Relaxed structures from a DFT study of an O vacancy holding one H in amorphous InGaZnO4 of low density (5.24 g/cm³)

They can include metastable forms and reference structures, such as a clean host or a free molecule. Learned potentials proposed many of the starting structures, and made any amorphous part.

A periodic cell (Ga24HIn24O95Zn24, charge -1), relaxed in HSE06:
168
Lattice="13.4899 0 0 0 13.4899 0 0 0 13.4899" pbc="T T T"
Ga 0.081 4.124 0.037
O 11.59 8.233 0.039
In 5.086 2.865 0.085
O 5.531 0.816 0.501
O 9.444 2.518 0.641
O 9.894 11.723 0.554
O 7.474 9.563 0.703
O 3.054 2.245 0.817
Zn 8.218 12.862 0.785
O 7.91 5.742 0.887
Ga 7.663 7.64 0.868
O 0.472 9.169 1.384
In 3.805 0.25 1.502
O 2.547 6.615 1.527
O 10.785 4.774 1.599
Zn 0.71 6.1 1.629
In 7.643 1.68 1.68
Ga 12.317 8.442 1.735
H 6.861 12.063 1.692
O 0.622 4.058 1.778
Zn 11.647 0.362 1.859
O 6.235 3.181 1.868
O 3.134 10.472 1.851
Zn 2.318 8.675 1.981
Ga 10.203 3.137 2.193
Ga 7.202 10.58 2.186
Ga 10.291 11.028 2.245
In 7.156 4.87 2.623
O 12.755 6.884 2.621
O 10.996 9.364 2.6
O 11.559 2.039 2.718
In 1.887 2.729 2.692
O 5.533 6.232 2.8
O 7.649 7.864 2.75
O 11.447 12.287 2.928
O 2.439 0.736 2.972
Ga 11.374 5.742 3.023
O 5.747 9.897 3.09
O 8.758 10.626 3.149
O 8.702 3.226 3.229
In 3.56 5.891 3.259
Ga 5.782 8.018 3.338
Ga 4.155 10.847 3.328
O 4.516 12.685 3.284
O 3.656 8.04 3.432
Zn 9.321 8.614 3.547
O 3.309 3.859 3.62
O 10.388 6.829 4.176
O 0.602 2.214 4.299
Ga 12.333 2.714 4.292
O 11.965 4.515 4.309
Ga 3.55 0.36 4.397
O 7.515 5.248 4.636
Zn 12.031 11.742 4.619
O 3.398 10.451 4.929
Zn 8.7 3.643 5.09
O 5.719 7.981 5.229
O 4.36 1.743 5.268
Zn 3.525 8.544 5.308
O 3.819 5.634 5.382
Ga 3.879 3.57 5.458
Zn 8.871 6.477 5.457
O 8.744 8.744 5.537
O 11.839 1.466 5.555
O 0.142 12.206 5.573
In 0.443 0.744 5.783
In 5.842 5.832 5.82
Zn 2.146 11.48 5.929
In 11.696 5.992 5.97
O 11.456 10.58 6.006
O 2.696 13.34 5.956
O 9.909 4.903 6.163
O 5.572 3.858 6.376
Ga 7.075 8.566 6.35
O 8.746 2.525 6.641
Ga 10.241 9.33 6.552
O 2.468 3.699 6.665
Zn 2.077 5.71 6.695
O 2.546 7.731 6.694
Zn 10.434 1.41 6.848
O 0.039 5.826 6.774
O 7.398 6.769 6.927
Zn 4.248 0.798 7.03
O 10.984 7.725 7.018
Zn 13.105 10.973 7.168
O 1.477 10.496 7.407
O 6.125 0.682 7.603
O 0.595 1.475 7.639
In 6.813 2.696 7.572
O 6.45 9.543 7.709
Ga 9.76 4.092 7.831
Ga 1.798 8.804 7.951
Ga 1.982 2.629 8.059
O 9.576 10.104 8.097
O 10.273 0.052 8.171
O 10.972 2.748 8.41
Zn 10.544 11.743 8.358
O 3.429 1.612 8.595
O 8.029 4.268 8.558
Zn 13.415 6.407 8.58
O 10.709 5.481 8.689
O 0.22 8.318 8.739
O 2.104 5.766 8.762
O 5.171 6.748 8.759
Zn 10.407 7.395 8.85
Zn 5.074 8.833 8.924
O 12.304 11.154 8.907
Zn 12.879 2.215 8.967
In 7.17 6.187 8.969
Ga 6.838 0.068 9.177
In 7.92 9.75 9.299
Ga 3.505 6.677 9.44
O 3.111 8.585 9.397
O 5.831 3.053 9.473
O 1.044 3.195 9.525
O 8.587 7.631 9.514
O 7.669 11.974 9.534
O 8.068 1.362 9.72
In 10.167 1.232 9.914
Ga 4.568 1.861 10.011
In 12.669 9.582 10.082
Zn 11.18 4.568 10.273
O 5.378 0.2 10.366
O 12.993 5.632 10.361
O 6.256 9.102 10.377
O 12.172 1.292 10.535
In 7.652 3.271 10.595
In 1.439 4.881 10.615
O 11.115 8.248 10.614
O 7.484 5.488 10.944
O 9.814 3.189 10.995
O 2.931 6.392 11.222
Zn 2.162 8.381 11.238
Ga 8.469 12.111 11.187
Zn 9.012 6.713 11.271
O 10.101 12.937 11.255
O 8.661 10.279 11.362
O 0.283 8.56 11.545
O 3.928 2.219 11.691
O 10.582 5.679 11.881
In 12.339 6.954 11.967
Ga 12.659 1.44 12.248
O 11.871 10.687 12.192
In 6.622 9.377 12.325
O 1.5 10.97 12.336
In 5.424 12.998 12.327
O 0.989 1.041 12.379
O 1.501 3.823 12.385
In 10.197 9.269 12.37
Zn 1.516 12.776 12.415
O 6.874 3.286 12.514
O 5.237 10.932 12.546
O 7.487 12.832 12.501
Ga 2.36 2.249 12.583
O 8.662 7.89 12.741
Ga 11.074 12.271 12.662
In 6.594 5.376 12.8
O 12.205 3.082 12.936
O 3.082 8.611 12.927
In 10.203 3.974 12.96
Zn 0.101 9.834 13.076
O 5.949 7.448 13.246
O 3.353 12.824 13.193
O 4.647 4.898 13.31
O 13.473 5.915 13.31
In 3.807 6.732 13.258
In 3.361 10.63 13.297
O 12.048 0.131 13.456

A periodic cell (Ga24HIn24O95Zn24, charge +1), relaxed in r2SCAN:
168
Lattice="13.4899 0 0 0 13.4899 0 0 0 13.4899" pbc="T T T"
In 5.054 2.833 0.072
Ga 0.068 4.15 0.081
O 11.541 8.283 0.081
O 5.565 0.758 0.442
O 10.033 11.436 0.369
O 7.262 10.619 0.599
Zn 8.113 12.412 0.583
O 9.39 2.42 0.655
O 3.057 2.218 0.808
Ga 7.696 7.42 0.861
O 7.909 5.606 0.979
In 7.571 1.39 1.388
O 0.441 9.192 1.414
In 3.817 0.227 1.48
O 2.536 6.608 1.546
O 10.736 4.699 1.605
Zn 0.691 6.11 1.707
Zn 11.679 0.436 1.805
O 6.257 3.001 1.837
O 0.617 4.076 1.829
Ga 12.293 8.44 1.753
O 3.218 10.415 1.794
Zn 2.297 8.666 1.894
Ga 10.435 11.063 2.133
Ga 10.09 3.072 2.228
Ga 7.288 10.068 2.283
O 7.933 8.331 2.446
O 11.52 2.048 2.73
In 1.894 2.702 2.688
In 7.065 4.673 2.727
O 5.584 6.34 2.74
O 12.688 6.889 2.663
O 10.947 9.396 2.659
O 11.463 12.348 2.89
O 2.454 0.696 2.968
Ga 11.366 5.653 3.022
O 8.723 11.06 3.064
In 3.57 5.817 3.237
O 5.731 9.842 3.183
O 8.661 3.23 3.317
Ga 4.128 10.883 3.308
O 4.579 12.683 3.272
O 3.52 8.012 3.509
Ga 5.423 8.018 3.488
O 3.399 3.789 3.576
Zn 9.553 8.393 3.637
H 8.511 11.852 3.573
O 10.29 6.691 4.167
O 0.604 2.2 4.282
Ga 12.331 2.699 4.294
O 12.007 4.511 4.338
Ga 3.583 0.367 4.394
Zn 12.053 11.805 4.602
O 7.396 5.218 4.718
O 3.345 10.47 4.89
Zn 8.668 3.59 5.158
O 4.402 1.747 5.257
O 5.704 7.967 5.312
O 3.81 5.609 5.358
Zn 3.272 8.614 5.35
O 8.733 8.932 5.411
O 11.841 1.437 5.548
Ga 3.896 3.563 5.464
Zn 8.834 6.342 5.527
O 0.157 12.207 5.573
In 0.47 0.754 5.801
O 11.465 10.583 5.935
Zn 2.129 11.514 5.945
In 11.708 5.923 6.038
O 2.713 13.355 5.957
In 5.772 5.883 6.06
O 9.924 4.834 6.186
Ga 7.125 8.609 6.325
O 5.527 3.871 6.473
Ga 10.239 9.356 6.517
O 2.436 3.683 6.626
O 8.755 2.513 6.718
Zn 2.054 5.663 6.703
O 2.502 7.664 6.728
O 0.049 5.787 6.846
Zn 10.46 1.406 6.852
O 7.513 6.841 6.949
Zn 4.26 0.826 7.027
O 10.904 7.701 6.956
Zn 13.096 10.94 7.132
O 1.466 10.426 7.352
O 6.134 0.702 7.561
In 6.82 2.717 7.616
O 0.587 1.496 7.66
O 6.47 9.544 7.716
Ga 9.787 4.087 7.881
Ga 1.774 8.76 7.989
Ga 1.979 2.649 8.066
O 9.606 10.091 8.089
O 10.259 0.04 8.153
O 10.993 2.738 8.42
Zn 10.563 11.743 8.362
O 3.446 1.658 8.576
O 8.065 4.326 8.612
Zn 13.369 6.363 8.644
O 5.194 6.679 8.56
O 10.812 5.497 8.676
O 2.129 5.731 8.775
Zn 10.467 7.422 8.848
O 0.207 8.276 8.792
Zn 5.097 8.839 8.93
O 12.316 11.133 8.866
Zn 12.887 2.253 8.989
In 7.21 6.258 9.032
Ga 6.837 0.072 9.126
In 7.939 9.723 9.292
Ga 3.565 6.635 9.387
O 3.152 8.548 9.391
O 7.652 11.957 9.45
O 5.84 3.121 9.509
O 1.066 3.178 9.573
O 8.679 7.641 9.568
O 8.071 1.373 9.69
In 10.181 1.239 9.892
Ga 4.571 1.909 9.998
In 12.696 9.608 10.123
O 5.361 0.234 10.29
Zn 11.165 4.62 10.329
O 12.993 5.614 10.437
O 6.33 8.857 10.387
O 12.185 1.284 10.534
In 7.68 3.283 10.6
In 1.472 4.883 10.638
O 11.108 8.274 10.668
O 9.836 3.21 11.015
O 7.518 5.559 11.028
Ga 8.48 12.152 11.075
O 3.04 6.378 11.211
Zn 2.186 8.318 11.223
O 10.148 12.899 11.171
O 8.643 10.314 11.341
Zn 9.03 6.844 11.36
O 0.322 8.523 11.582
O 3.922 2.256 11.688
O 10.526 5.724 11.957
In 12.323 6.977 12.01
O 12.016 10.704 12.072
Ga 12.668 1.472 12.239
O 5.166 10.889 12.203
In 5.406 12.97 12.215
In 6.69 9.44 12.331
O 1.518 10.97 12.309
O 7.498 12.97 12.338
O 0.988 1.039 12.393
O 1.513 3.866 12.445
In 10.233 9.421 12.414
Zn 1.511 12.774 12.405
O 6.879 3.234 12.524
Ga 11.181 12.271 12.542
Ga 2.342 2.261 12.571
In 6.598 5.306 12.83
O 8.583 8.104 12.865
O 12.2 3.089 12.971
In 10.186 3.951 13.008
O 3.024 8.584 12.981
Zn 0.169 9.819 13.082
In 3.405 10.619 13.216
O 3.376 12.809 13.16
In 3.816 6.734 13.28
O 12.038 0.138 13.431
O 13.421 5.947 13.402
O 6.018 7.561 13.4
O 4.682 4.917 13.45

A periodic cell (Ga24HIn24O95Zn24, charge +1), relaxed in HSE06:
168
Lattice="13.4899 0 0 0 13.4899 0 0 0 13.4899" pbc="T T T"
In 5.057 2.846 0.055
Ga 0.063 4.136 0.065
O 11.533 8.284 0.076
O 5.558 0.776 0.432
O 10.037 11.466 0.396
O 9.367 2.435 0.646
O 7.287 10.614 0.615
Zn 8.111 12.421 0.588
O 3.064 2.235 0.796
Ga 7.693 7.435 0.845
O 7.89 5.623 0.96
In 7.559 1.399 1.426
O 0.424 9.2 1.413
In 3.826 0.252 1.473
O 10.725 4.685 1.616
O 2.539 6.6 1.552
Zn 0.692 6.09 1.685
Ga 12.287 8.435 1.747
Zn 11.712 0.408 1.82
O 6.253 3.017 1.823
O 0.623 4.056 1.805
O 3.207 10.418 1.808
Zn 2.283 8.671 1.891
Ga 10.432 11.061 2.146
Ga 10.087 3.053 2.215
Ga 7.298 10.067 2.296
O 7.947 8.334 2.432
O 12.689 6.878 2.638
O 11.507 2.028 2.73
In 1.893 2.706 2.688
In 7.09 4.673 2.69
O 10.943 9.392 2.653
O 5.585 6.333 2.764
O 11.486 12.321 2.902
O 2.481 0.721 2.957
Ga 11.381 5.638 3.017
O 8.719 11.077 3.082
In 3.576 5.816 3.232
O 5.724 9.84 3.159
O 8.653 3.194 3.298
Ga 4.129 10.891 3.308
O 4.572 12.69 3.261
O 3.514 8.003 3.508
Ga 5.408 8.025 3.48
H 8.489 11.906 3.513
O 3.363 3.805 3.587
Zn 9.561 8.368 3.629
O 10.327 6.683 4.17
O 0.592 2.166 4.261
Ga 12.327 2.683 4.286
O 12.019 4.497 4.333
Ga 3.592 0.378 4.388
Zn 12.077 11.76 4.61
O 7.462 5.234 4.659
O 3.348 10.467 4.885
Zn 8.682 3.589 5.137
O 4.394 1.758 5.262
O 3.848 5.613 5.339
O 5.733 7.959 5.287
Zn 3.248 8.61 5.34
O 8.741 8.882 5.423
Ga 3.9 3.574 5.466
O 11.839 1.442 5.553
Zn 8.872 6.359 5.554
O 0.164 12.209 5.585
In 0.451 0.749 5.796
In 5.833 5.855 5.926
O 11.486 10.543 5.944
O 2.733 13.351 5.944
In 11.715 5.909 6.024
Zn 2.148 11.516 5.957
O 9.939 4.824 6.186
Ga 7.122 8.589 6.335
O 5.566 3.877 6.43
Ga 10.243 9.337 6.522
O 2.463 3.709 6.644
O 8.741 2.514 6.704
Zn 2.054 5.678 6.731
O 2.488 7.675 6.735
O 0.036 5.795 6.848
Zn 10.443 1.399 6.854
O 7.478 6.806 6.942
O 10.881 7.671 6.949
Zn 4.261 0.81 7.028
Zn 13.116 10.926 7.15
O 1.489 10.43 7.367
O 6.138 0.704 7.573
O 0.605 1.498 7.637
In 6.815 2.714 7.601
O 6.48 9.526 7.72
Ga 9.78 4.074 7.879
Ga 1.784 8.768 8.011
Ga 1.986 2.653 8.06
O 9.598 10.086 8.079
O 10.268 0.036 8.163
O 10.984 2.73 8.418
Zn 10.567 11.735 8.359
O 3.447 1.658 8.574
O 8.057 4.307 8.607
Zn 13.376 6.387 8.644
O 10.772 5.485 8.69
O 5.199 6.726 8.716
O 2.126 5.755 8.803
Zn 10.424 7.401 8.842
O 0.2 8.299 8.786
O 12.315 11.117 8.877
Zn 12.893 2.229 8.975
In 7.203 6.226 9.02
Zn 5.112 8.832 8.969
Ga 6.841 0.078 9.138
In 7.94 9.743 9.292
O 3.133 8.56 9.422
O 5.851 3.093 9.493
O 1.056 3.198 9.542
Ga 3.547 6.654 9.452
O 7.67 11.971 9.454
O 8.637 7.64 9.557
O 8.08 1.363 9.716
In 10.184 1.239 9.891
Ga 4.573 1.9 9.994
In 12.674 9.592 10.124
O 5.36 0.228 10.3
Zn 11.149 4.628 10.336
O 12.983 5.628 10.435
O 6.336 8.984 10.415
O 12.181 1.293 10.534
In 7.678 3.273 10.595
In 1.443 4.882 10.633
O 11.096 8.264 10.669
O 9.826 3.207 11.017
O 7.517 5.555 11.018
Ga 8.489 12.162 11.082
O 10.144 12.926 11.201
O 2.989 6.382 11.251
Zn 2.167 8.342 11.258
O 8.675 10.331 11.343
Zn 9.017 6.843 11.355
O 0.293 8.528 11.583
O 3.919 2.267 11.676
O 10.519 5.715 11.97
In 12.309 6.972 12.016
O 11.994 10.707 12.079
Ga 12.677 1.458 12.235
In 5.405 12.972 12.224
O 5.163 10.906 12.275
O 1.532 10.965 12.318
O 7.485 12.95 12.341
O 0.999 1.038 12.37
O 1.492 3.85 12.418
In 10.236 9.415 12.403
In 6.698 9.474 12.354
Zn 1.54 12.775 12.387
O 6.854 3.26 12.497
Ga 2.346 2.263 12.565
Ga 11.172 12.275 12.558
In 6.594 5.32 12.809
O 8.588 8.113 12.856
O 12.197 3.071 12.97
In 10.193 3.933 12.999
O 3.028 8.588 13.008
Zn 0.154 9.834 13.078
In 3.397 10.624 13.244
O 3.377 12.815 13.177
In 3.803 6.734 13.284
O 12.063 0.127 13.434
O 4.688 4.935 13.429
O 13.406 5.928 13.388
O 6.023 7.577 13.392

A periodic cell (Ga24HIn24O95Zn24, charge +1), relaxed in r2SCAN:
168
Lattice="13.4899 0 0 0 13.4899 0 0 0 13.4899" pbc="T T T"
In 5.074 2.821 0.074
Ga 0.065 4.149 0.077
O 11.563 8.305 0.099
O 5.576 0.734 0.423
O 10.056 11.414 0.354
O 9.368 2.413 0.641
O 7.164 10.64 0.554
O 3.072 2.221 0.814
Ga 7.678 7.42 0.853
Zn 8.157 12.355 0.887
O 7.904 5.6 0.953
O 0.451 9.17 1.432
In 3.821 0.236 1.5
O 2.536 6.607 1.539
In 7.582 1.392 1.565
O 10.724 4.681 1.612
Zn 0.687 6.122 1.694
Zn 11.736 0.381 1.848
O 0.615 4.078 1.824
Ga 12.289 8.454 1.792
O 3.21 10.427 1.806
O 6.233 2.994 1.863
Zn 2.303 8.673 1.934
Ga 10.107 3.034 2.209
Ga 10.354 11.056 2.195
Ga 7.345 10.119 2.284
O 7.876 8.312 2.449
O 11.54 2.024 2.723
In 1.886 2.707 2.693
In 7.077 4.674 2.705
O 5.593 6.323 2.744
O 12.685 6.876 2.662
O 10.945 9.384 2.701
O 8.645 11.278 2.798
O 11.565 12.264 2.849
O 2.455 0.709 2.984
Ga 11.363 5.643 3.019
O 5.742 9.848 3.132
In 3.573 5.825 3.229
O 8.653 3.16 3.291
Ga 4.161 10.884 3.306
O 4.577 12.695 3.275
Ga 5.465 8.034 3.435
O 3.547 8.014 3.492
O 3.39 3.795 3.578
Zn 9.523 8.381 3.608
O 10.284 6.683 4.158
O 0.601 2.198 4.294
Ga 12.327 2.686 4.299
O 12.001 4.498 4.335
Ga 3.586 0.369 4.405
Zn 12.065 11.748 4.586
O 7.43 5.2 4.694
O 3.375 10.467 4.89
Zn 8.689 3.573 5.133
O 4.403 1.753 5.274
O 3.804 5.625 5.349
O 5.711 7.978 5.276
Zn 3.33 8.604 5.347
O 8.732 8.908 5.4
Ga 3.881 3.57 5.457
Zn 8.847 6.348 5.532
O 11.834 1.429 5.556
O 0.167 12.191 5.569
In 0.464 0.738 5.8
Zn 2.143 11.501 5.93
In 5.787 5.89 5.985
In 11.71 5.919 6.027
O 11.465 10.59 5.97
O 2.725 13.349 5.969
O 9.927 4.819 6.176
Ga 7.119 8.617 6.311
O 5.516 3.896 6.448
Ga 10.231 9.348 6.504
O 2.438 3.7 6.632
O 8.741 2.502 6.712
Zn 2.058 5.684 6.702
O 2.515 7.681 6.727
Zn 10.441 1.379 6.847
O 0.049 5.803 6.841
O 7.496 6.833 6.931
O 10.886 7.688 6.949
Zn 4.262 0.817 7.035
Zn 13.115 10.945 7.144
O 1.485 10.446 7.367
O 6.148 0.717 7.593
In 6.796 2.739 7.568
O 0.591 1.497 7.654
O 6.464 9.527 7.718
Ga 9.793 4.079 7.873
Ga 1.778 8.773 7.988
Ga 1.979 2.654 8.061
O 9.59 10.086 8.077
O 10.19 0.033 8.169
Zn 10.568 11.737 8.295
O 10.988 2.719 8.407
O 3.451 1.665 8.577
O 8.062 4.311 8.594
Zn 13.384 6.385 8.641
O 5.188 6.692 8.6
O 10.795 5.49 8.676
O 2.11 5.748 8.776
Zn 10.468 7.421 8.849
O 0.199 8.301 8.782
Zn 5.092 8.832 8.942
O 12.305 11.145 8.865
Zn 12.892 2.26 8.983
In 7.206 6.252 9.012
Ga 6.849 0.082 9.15
In 7.934 9.708 9.289
Ga 3.55 6.64 9.399
O 3.143 8.553 9.4
O 5.863 3.097 9.49
O 7.625 11.946 9.48
O 1.066 3.186 9.566
O 8.669 7.638 9.552
In 10.203 1.249 9.9
O 8.078 1.278 9.923
Ga 4.575 1.914 9.997
In 12.676 9.617 10.129
O 5.367 0.238 10.311
Zn 11.164 4.643 10.339
O 12.982 5.63 10.431
O 6.327 8.878 10.401
O 12.201 1.292 10.535
In 7.695 3.308 10.58
In 1.455 4.888 10.642
O 11.088 8.278 10.679
O 9.845 3.225 11.006
O 7.527 5.562 11.011
Ga 8.562 12.119 11.031
O 3.022 6.369 11.217
Zn 2.178 8.329 11.223
O 10.153 12.952 11.241
O 8.647 10.32 11.35
Zn 9.029 6.872 11.357
O 0.314 8.522 11.578
O 3.93 2.229 11.694
O 10.515 5.736 11.968
In 12.312 6.989 12.018
O 12.021 10.707 12.056
H 7.768 0.459 12.225
Ga 12.667 1.479 12.248
O 5.118 10.92 12.153
In 5.291 12.976 12.22
In 6.651 9.453 12.344
O 1.493 10.968 12.339
O 0.988 1.048 12.4
O 1.512 3.859 12.444
Zn 1.458 12.769 12.442
O 7.545 13.011 12.354
O 6.875 3.23 12.498
In 10.228 9.447 12.471
Ga 2.349 2.26 12.581
Ga 11.203 12.266 12.584
In 6.586 5.311 12.803
O 8.58 8.116 12.873
O 12.189 3.101 12.965
In 10.168 3.961 13.013
O 3.048 8.587 12.959
Zn 0.15 9.796 13.098
In 3.382 10.618 13.233
O 3.327 12.815 13.194
In 3.804 6.723 13.275
O 12.068 0.142 13.447
O 4.679 4.903 13.436
O 13.423 5.945 13.388
O 6.006 7.541 13.379

A periodic cell (Ga24HIn24O95Zn24, charge +1), relaxed in HSE06:
168
Lattice="13.4899 0 0 0 13.4899 0 0 0 13.4899" pbc="T T T"
In 5.073 2.836 0.06
Ga 0.065 4.136 0.062
O 11.563 8.308 0.092
O 5.558 0.752 0.41
O 10.061 11.428 0.374
O 9.357 2.431 0.631
O 7.189 10.634 0.568
O 3.075 2.236 0.801
Ga 7.679 7.434 0.839
O 7.884 5.616 0.94
Zn 8.155 12.363 0.905
O 0.441 9.175 1.432
In 3.825 0.258 1.491
O 2.541 6.603 1.545
In 7.576 1.407 1.579
O 10.715 4.674 1.622
Zn 0.69 6.104 1.671
O 6.233 3.01 1.845
O 0.625 4.061 1.801
Ga 12.287 8.449 1.785
O 3.207 10.424 1.816
Zn 11.758 0.361 1.857
Zn 2.29 8.679 1.943
Ga 10.104 3.026 2.199
Ga 10.355 11.053 2.204
Ga 7.355 10.115 2.295
O 7.895 8.315 2.435
O 12.689 6.866 2.639
O 11.522 2.008 2.725
In 1.884 2.712 2.696
In 7.094 4.676 2.673
O 10.947 9.379 2.694
O 5.593 6.319 2.769
O 8.65 11.271 2.816
O 11.575 12.246 2.861
O 2.48 0.736 2.973
Ga 11.377 5.634 3.017
O 5.739 9.844 3.115
In 3.578 5.825 3.226
O 8.645 3.137 3.274
Ga 4.165 10.89 3.305
O 4.568 12.701 3.261
Ga 5.449 8.039 3.434
O 3.541 8.004 3.494
O 3.358 3.812 3.588
Zn 9.533 8.365 3.604
O 10.319 6.679 4.164
O 0.586 2.166 4.273
Ga 12.319 2.674 4.291
O 12.008 4.487 4.332
Ga 3.596 0.38 4.399
O 7.481 5.215 4.642
Zn 12.087 11.715 4.592
O 3.378 10.464 4.883
Zn 8.692 3.572 5.117
O 4.396 1.762 5.277
O 3.839 5.626 5.333
O 5.731 7.971 5.261
Zn 3.316 8.602 5.343
O 8.736 8.869 5.415
Ga 3.888 3.58 5.459
O 11.83 1.436 5.562
Zn 8.877 6.361 5.552
O 0.172 12.196 5.58
In 0.442 0.734 5.795
In 5.837 5.865 5.875
Zn 2.162 11.504 5.942
In 11.712 5.911 6.016
O 11.481 10.556 5.974
O 2.747 13.343 5.955
O 9.937 4.812 6.176
Ga 7.116 8.597 6.322
O 5.553 3.898 6.41
Ga 10.233 9.335 6.511
O 2.46 3.72 6.645
O 8.725 2.505 6.697
Zn 2.055 5.694 6.723
O 2.503 7.689 6.731
Zn 10.421 1.375 6.848
O 0.034 5.812 6.839
O 7.464 6.801 6.925
O 10.867 7.666 6.945
Zn 4.263 0.8 7.035
Zn 13.131 10.931 7.157
O 1.504 10.447 7.375
O 6.151 0.717 7.605
O 0.607 1.497 7.633
In 6.791 2.734 7.56
O 6.474 9.51 7.723
Ga 9.785 4.07 7.871
Ga 1.788 8.779 8.004
Ga 1.985 2.656 8.053
O 9.582 10.085 8.07
O 10.203 0.031 8.18
Zn 10.573 11.731 8.298
O 10.976 2.714 8.407
O 3.452 1.667 8.574
O 8.055 4.296 8.593
Zn 13.391 6.408 8.638
O 10.757 5.482 8.688
O 5.196 6.725 8.739
O 2.109 5.767 8.797
Zn 10.429 7.405 8.844
O 0.195 8.322 8.778
O 12.306 11.128 8.873
Zn 12.896 2.233 8.97
In 7.201 6.226 9.003
Zn 5.106 8.827 8.979
Ga 6.85 0.087 9.163
In 7.936 9.726 9.29
O 3.129 8.56 9.422
O 5.872 3.073 9.479
O 1.055 3.204 9.534
Ga 3.536 6.653 9.451
O 8.632 7.638 9.544
O 7.642 11.96 9.487
O 8.082 1.279 9.931
In 10.201 1.251 9.899
Ga 4.575 1.907 9.993
In 12.656 9.604 10.131
O 5.364 0.232 10.322
Zn 11.15 4.651 10.342
O 12.975 5.643 10.427
O 6.334 8.99 10.425
O 12.192 1.299 10.534
In 7.691 3.301 10.578
In 1.43 4.886 10.632
O 11.079 8.271 10.681
O 9.834 3.224 11.009
O 7.526 5.559 11.005
Ga 8.565 12.128 11.043
O 2.976 6.369 11.246
Zn 2.162 8.349 11.248
O 10.146 12.972 11.264
Zn 9.021 6.871 11.354
O 8.676 10.334 11.351
O 0.291 8.527 11.576
O 3.925 2.239 11.681
O 10.513 5.728 11.977
In 12.302 6.986 12.02
O 12.004 10.711 12.058
H 7.76 0.454 12.237
Ga 12.674 1.465 12.243
O 5.118 10.938 12.221
In 5.284 12.981 12.228
O 1.506 10.961 12.349
O 0.996 1.045 12.375
O 1.493 3.844 12.414
In 6.654 9.477 12.366
Zn 1.483 12.767 12.424
O 7.533 13.011 12.354
O 6.851 3.252 12.477
In 10.232 9.445 12.466
Ga 2.35 2.261 12.573
Ga 11.193 12.268 12.595
In 6.585 5.322 12.788
O 8.589 8.122 12.866
O 12.191 3.083 12.964
In 10.184 3.946 13.003
O 3.063 8.59 12.967
Zn 0.138 9.806 13.094
O 3.327 12.817 13.21
In 3.791 6.723 13.275
In 3.376 10.619 13.256
O 12.087 0.131 13.447
O 4.686 4.922 13.415
O 13.41 5.928 13.374
O 6.014 7.556 13.372
